Relaxed crystal structures

ScTi2Cu4 (I4/mmm), relaxed in r2SCAN:
{"group": "I4/mmm", "cell": {"a": 3.162, "c": 20.154}, "sites": [["Sc", "2a", 0, 0, 0], ["Ti", "4e", 0, 0, 0.2917], ["Cu", "4e", 0, 0, 0.1384], ["Cu", "4e", 0, 0, 0.4237]]}

ScTiNi2Sn2 (R3m), relaxed in r2SCAN:
{"group": "R3m", "cell": {"a": 4.242, "c": 20.988}, "sites": [["Sc", "3a", 0, 0, 0], ["Ti", "3a", 0, 0, 0.4977], ["Ni", "3a", 0, 0, 0.1266], ["Ni", "3a", 0, 0, 0.6196], ["Sn", "3a", 0, 0, 0.2464], ["Sn", "3a", 0, 0, 0.7512]]}

ScTiNi2Sn2 (P-4m2), relaxed in r2SCAN:
{"group": "P-4m2", "cell": {"a": 4.255, "c": 6.022}, "sites": [["Sc", "1a", 0, 0, 0], ["Ti", "1c", 0.5, 0.5, 0.5], ["Sn", "1b", 0.5, 0.5, 0], ["Sn", "1d", 0, 0, 0.5], ["Ni", "2g", 0, 0.5, 0.2627]]}
